Relaxed structures from a DFT study of an adlayer of atomic C on Sc/Si-terminated ScSi(010) (axes c < a < b)

They can include metastable forms and reference structures, such as a clean host or a free molecule. Learned potentials proposed many of the starting structures, and made any amorphous part.

A slab (C10Sc32Si32), relaxed in rev-vdW-DF2 with the first 32 atoms held:
74
Lattice="10.8048 0 0 -0.896 10.7675 0 0 0 22.5" pbc="T T F"
Sc 0.619 0.673 6
Sc 6.022 0.673 6
Sc 3.096 3.365 6
Sc 8.499 3.365 6
Sc 0.171 6.057 6
Sc 5.574 6.057 6
Sc 2.648 8.749 6
Sc 8.051 8.749 6
Si 3.321 0.673 6.562
Si 8.723 0.673 6.562
Si 0.395 3.365 6.562
Si 5.798 3.365 6.562
Si 2.873 6.057 6.562
Si 8.275 6.057 6.562
Si -0.053 8.749 6.562
Si 5.35 8.749 6.562
Si 4.559 2.019 8.182
Si 9.961 2.019 8.182
Si 1.634 4.711 8.182
Si 7.036 4.711 8.182
Si 4.111 7.403 8.182
Si 9.514 7.403 8.182
Si 1.186 10.095 8.182
Si 6.588 10.095 8.182
Sc 1.858 2.019 8.744
Sc 7.26 2.019 8.744
Sc 4.335 4.711 8.744
Sc 9.738 4.711 8.744
Sc 1.41 7.403 8.744
Sc 6.812 7.403 8.744
Sc 3.887 10.095 8.744
Sc 9.289 10.095 8.744
Sc 1.187 10.107 10.803
Sc 10.095 2.031 10.931
Sc 7.049 4.74 11.03
Sc 4.089 7.366 11.025
Sc 9.428 7.399 10.991
Sc 6.621 10.2 11.077
Si 7.429 2.112 11.309
Sc 1.683 4.661 11.272
Si 3.93 10.072 11.347
Si 9.318 10.055 11.347
Si 4.354 4.643 11.366
Si 2.052 2.004 11.538
Si 1.343 7.361 11.483
Si 9.761 4.715 11.623
Sc 4.808 1.971 11.661
Si 6.688 7.405 11.704
Si 2.463 8.976 12.735
Si 0.715 0.547 12.769
C 5.279 7.231 13.101
Si 7.978 8.94 13.074
Si 8.323 3.505 13.172
Si 0.232 5.981 13.338
Si 5.439 5.419 13.384
Si 7.133 1.133 13.502
C 6.775 10.194 13.537
C 7.043 4.647 13.735
C 1.491 4.735 13.717
C 5.322 1.38 13.925
Sc 8.415 6.39 13.881
Sc 4.826 9.28 13.906
Sc 3.021 6.52 13.99
Sc 3.179 0.633 14.136
Sc 0.221 2.802 14.055
Si 2.895 3.667 14.139
Sc 0.194 8.957 14.158
C 8.662 2.106 14.31
C 8.939 8.416 14.501
C 2.62 8.954 14.542
C 0.827 0.51 14.593
C 4.291 4.738 14.673
Sc 9.458 0.118 14.816
Sc 5.823 3.247 14.971

A slab (C12Sc32Si32), relaxed in rev-vdW-DF2 with the first 32 atoms held:
76
Lattice="10.8048 0 0 -0.896 10.7675 0 0 0 22.5" pbc="T T F"
Sc 0.619 0.673 6
Sc 6.022 0.673 6
Sc 3.096 3.365 6
Sc 8.499 3.365 6
Sc 0.171 6.057 6
Sc 5.574 6.057 6
Sc 2.648 8.749 6
Sc 8.051 8.749 6
Si 3.321 0.673 6.562
Si 8.723 0.673 6.562
Si 0.395 3.365 6.562
Si 5.798 3.365 6.562
Si 2.873 6.057 6.562
Si 8.275 6.057 6.562
Si -0.053 8.749 6.562
Si 5.35 8.749 6.562
Si 4.559 2.019 8.182
Si 9.961 2.019 8.182
Si 1.634 4.711 8.182
Si 7.036 4.711 8.182
Si 4.111 7.403 8.182
Si 9.514 7.403 8.182
Si 1.186 10.095 8.182
Si 6.588 10.095 8.182
Sc 1.858 2.019 8.744
Sc 7.26 2.019 8.744
Sc 4.335 4.711 8.744
Sc 9.738 4.711 8.744
Sc 1.41 7.403 8.744
Sc 6.812 7.403 8.744
Sc 3.887 10.095 8.744
Sc 9.289 10.095 8.744
C 8.798 0.488 10.662
Sc 7.081 4.505 10.861
Sc 1.695 4.787 10.921
Sc 10.213 2.126 10.957
Sc 9.442 7.392 11.023
Sc 3.984 7.509 10.986
Sc 4.598 2.161 11.084
Sc 6.51 9.659 11.108
Sc 1.182 10.163 11.057
Si 4.335 4.89 11.317
Si 9.192 10.034 11.337
Si 7.525 1.707 11.392
Si 9.82 4.733 11.41
Si 1.932 2.134 11.492
Si 6.674 7.037 11.494
Si 1.361 7.422 11.454
Si 3.903 10.193 11.566
Si 8.516 3.351 12.775
C 0.69 1.678 12.938
Si 6.04 0.922 13.139
Si 0.07 6.245 13.124
C 6.67 8.069 13.199
Si 2.578 8.88 13.155
C 4.897 2.274 13.427
Si 8.39 8.766 13.384
Si -0.331 10.681 13.357
Si 4.326 3.974 13.496
Si 5.276 6.775 13.516
C 9.468 7.325 13.483
Sc 2.592 6.027 13.73
Sc 0.314 3.621 13.823
Sc 7.936 5.71 13.764
C 1.299 9.984 13.847
Sc 2.856 1.58 13.893
C 2.518 3.876 14.03
C 3.827 7.835 14.027
Sc 8.917 1.124 14.295
C 5.665 5.132 14.269
Sc 5.402 9.362 14.408
C 9.194 10.004 14.526
C 8.796 3.435 14.6
C 6.911 0.623 14.704
Sc 6.573 3.11 14.772
Sc -0.069 8.519 14.845

A slab (C12Sc32Si32), relaxed in rev-vdW-DF2 with the first 32 atoms held:
76
Lattice="10.8048 0 0 -0.896 10.7675 0 0 0 22.5" pbc="T T F"
Sc 0.619 0.673 6
Sc 6.022 0.673 6
Sc 3.096 3.365 6
Sc 8.499 3.365 6
Sc 0.171 6.057 6
Sc 5.574 6.057 6
Sc 2.648 8.749 6
Sc 8.051 8.749 6
Si 3.321 0.673 6.562
Si 8.723 0.673 6.562
Si 0.395 3.365 6.562
Si 5.798 3.365 6.562
Si 2.873 6.057 6.562
Si 8.275 6.057 6.562
Si -0.053 8.749 6.562
Si 5.35 8.749 6.562
Si 4.559 2.019 8.182
Si 9.961 2.019 8.182
Si 1.634 4.711 8.182
Si 7.036 4.711 8.182
Si 4.111 7.403 8.182
Si 9.514 7.403 8.182
Si 1.186 10.095 8.182
Si 6.588 10.095 8.182
Sc 1.858 2.019 8.744
Sc 7.26 2.019 8.744
Sc 4.335 4.711 8.744
Sc 9.738 4.711 8.744
Sc 1.41 7.403 8.744
Sc 6.812 7.403 8.744
Sc 3.887 10.095 8.744
Sc 9.289 10.095 8.744
C 8.742 0.623 10.63
Sc 7.281 4.564 10.769
Sc 10.171 2.244 11.015
Sc 6.51 9.705 10.963
Sc 4.607 2.258 11.065
Sc 9.187 7.502 11.062
Sc 1.145 10.035 11.065
Sc 3.827 7.656 11.227
Si 4.716 5.127 11.272
Si 9.151 10.183 11.308
Si 7.484 1.817 11.424
Si 1.918 1.956 11.381
Sc 2.016 4.659 11.364
Si 1.201 7.324 11.445
Si 9.964 4.855 11.5
Si 3.922 10.298 11.568
Si 6.396 6.925 11.655
Si 8.404 3.531 12.822
C 0.623 1.887 12.921
Si 5.902 1.073 13.144
Si -0.27 6.521 13.169
Si 2.525 9.018 13.209
Si 8.138 9.138 13.337
Si 0.483 0.103 13.398
C 4.778 2.441 13.38
Si 4.227 4.166 13.403
C 9.051 7.567 13.367
C 2.384 4.105 13.682
Sc 2.715 1.853 13.837
C 1.157 10.022 13.803
Sc 7.762 5.791 14.03
C 3.738 7.898 13.963
Sc 0.119 3.945 14.06
Si 5.256 6.859 14.06
Sc 5.465 9.434 14.086
Sc 8.701 1.226 14.29
Sc 2.408 6.123 14.412
C 5.388 5.12 14.54
C 9.104 10.239 14.544
C 6.687 0.699 14.733
C 8.547 3.53 14.65
C 0.335 6.218 14.845
Sc 6.328 3.121 14.918
Sc -0.341 8.534 14.898

A slab (C14Sc32Si32), relaxed in rev-vdW-DF2 with the first 32 atoms held:
78
Lattice="10.8048 0 0 -0.896 10.7675 0 0 0 22.5" pbc="T T F"
Sc 0.619 0.673 6
Sc 6.022 0.673 6
Sc 3.096 3.365 6
Sc 8.499 3.365 6
Sc 0.171 6.057 6
Sc 5.574 6.057 6
Sc 2.648 8.749 6
Sc 8.051 8.749 6
Si 3.321 0.673 6.562
Si 8.723 0.673 6.562
Si 0.395 3.365 6.562
Si 5.798 3.365 6.562
Si 2.873 6.057 6.562
Si 8.275 6.057 6.562
Si -0.053 8.749 6.562
Si 5.35 8.749 6.562
Si 4.559 2.019 8.182
Si 9.961 2.019 8.182
Si 1.634 4.711 8.182
Si 7.036 4.711 8.182
Si 4.111 7.403 8.182
Si 9.514 7.403 8.182
Si 1.186 10.095 8.182
Si 6.588 10.095 8.182
Sc 1.858 2.019 8.744
Sc 7.26 2.019 8.744
Sc 4.335 4.711 8.744
Sc 9.738 4.711 8.744
Sc 1.41 7.403 8.744
Sc 6.812 7.403 8.744
Sc 3.887 10.095 8.744
Sc 9.289 10.095 8.744
Sc 9.694 1.954 10.866
Sc 6.814 4.613 10.971
Sc 7.097 9.986 11.027
Sc 4.199 2.242 11.233
Sc 9.596 7.282 11.154
Si 9.825 9.975 11.238
Si 6.853 1.635 11.283
Si 4.179 4.908 11.349
Sc 4.165 7.563 11.278
Sc 1.684 10.059 11.283
Si 1.494 1.828 11.351
Si 9.445 4.55 11.398
Si 1.532 7.432 11.423
Si 4.425 10.422 11.427
Sc 1.474 4.669 11.679
Si 6.858 7.361 11.881
C 8.172 1.134 12.538
C 0.231 1.814 12.788
Si 8.065 3.016 12.894
C -0.398 5.114 12.851
Si 9.83 0.392 13.013
C 4.257 2.238 13.439
C 9.579 7.582 13.372
Si 3.693 3.952 13.499
Si 0.298 6.672 13.484
Si 2.444 8.469 13.644
Si 4.585 0.486 13.729
C 4.024 7.661 13.663
Si 8.188 8.583 13.723
C 2.044 10.292 13.748
Sc 8.323 5.676 13.785
Si 5.321 6.437 13.816
Sc 2.193 1.71 13.887
Sc 5.533 9.251 13.866
C 6.859 7.375 14.036
C 1.96 4.082 14.101
Sc -0.21 3.512 14.188
Sc -0.029 9.296 14.228
C 4.854 4.903 14.627
C 8.664 10.162 14.567
Sc 5.947 2.996 14.653
C 8.301 3.331 14.688
C 1.286 7.512 14.749
C 6.072 0.46 14.809
Sc 8.082 1.009 14.969
Sc 2.8 5.976 14.963
